Relaxed structures: Li on CdZnTe2(110)

The contact is strained to fit the semiconductor's face, in one or more orientations, and the learned potential PET-MAD chose the terminations. DFT then relaxed each cell, with the semiconductor's middle held.

A periodic cell with two interfaces (Cd11Li36Te30Zn12), relaxed in r2SCAN:
89
Lattice="0 6.3763 0 -8.9355 0 0 4.2881 -2.6691 40.5278" pbc="T T T"
Zn -4.468 0 1.117
Zn 0 0 1.117
Te -6.702 1.464 1.117
Te -2.234 1.464 1.117
Cd -6.702 3.188 3.351
Cd -2.234 3.188 3.351
Te -4.468 4.912 3.351
Te 0 4.912 3.351
Zn -4.468 0 5.585
Zn 0 0 5.585
Te -6.702 1.464 5.585
Te -2.234 1.464 5.585
Cd -2.292 3.244 7.742
Cd -6.634 3.181 7.794
Te 0.02 4.912 7.837
Te -4.482 5 7.882
Te -2.196 1.577 10.111
Zn -4.484 -0.024 10.207
Zn 0.018 -0.035 10.151
Te -6.739 1.619 10.228
Li -0.008 3.407 10.266
Li -2.593 3.25 12.249
Li -2.322 0.234 12.521
Li -6.469 3.252 12.535
Li -6.762 0.083 12.614
Te -0.111 4.895 12.628
Te -4.491 5.065 12.561
Li -0.11 2.226 13.409
Te -2.407 1.884 14.705
Te -6.849 1.663 14.781
Li -2.217 4.732 14.813
Li -4.659 0.062 15.327
Li 0.677 -0.701 15.488
Li -4.798 3.224 15.793
Li 0.004 2.598 16.236
Li -2.158 0.427 17.062
Li -2.329 3.499 17.282
Li -6.813 0.686 17.728
Li -6.778 4.001 17.99
Cd -4.289 5.191 17.965
Li -0.357 -1.182 18.49
Li -4.369 1.944 18.768
Li -0.315 2.273 19.167
Li -2.32 0.223 20.132
Li -5.388 -0.41 20.436
Li -2.852 3.878 20.357
Li -6.425 3.169 20.798
Li 0.702 0.482 21.008
Te -4.138 1.743 21.485
Li -0.187 4.363 21.544
Li -1.71 2.1 22.674
Te 2.175 -1.169 22.762
Zn -2.19 -0.658 22.776
Li -4.323 3.887 23.13
Li -4.793 0.517 23.767
Li 0.101 0.226 23.868
Li 2.123 4.208 25.229
Li -2.293 4.272 25.322
Te -0.092 2.481 25.376
Li -2.332 0.862 25.575
Te -4.542 2.515 25.665
Zn 2.101 2.382 27.167
Li 0.172 0.507 27.365
Li -4.734 0.574 27.719
Te -2.239 -0.709 27.933
Te 2.094 -1.309 28.008
Li -0.373 3.559 27.986
Li -4.31 3.848 28.216
Cd 2.053 1.427 29.512
Li 0.432 -1.248 30.311
Te -4.503 2.385 30.538
Cd -2.496 0.486 30.556
Te -0.322 2.35 30.605
Te 2.065 -1.058 32.579
Te -2.395 -1.229 32.756
Zn -4.733 3.767 32.768
Zn -0.066 3.768 32.848
Cd -2.413 0.519 34.943
Cd 2.054 0.519 34.943
Te -4.647 2.243 34.943
Te -0.18 2.243 34.943
Te -2.413 -1.205 37.177
Te 2.054 -1.205 37.177
Zn -4.647 3.707 37.177
Zn -0.18 3.707 37.177
Cd -2.413 0.519 39.411
Cd 2.054 0.519 39.411
Te -4.647 2.243 39.411
Te -0.18 2.243 39.411
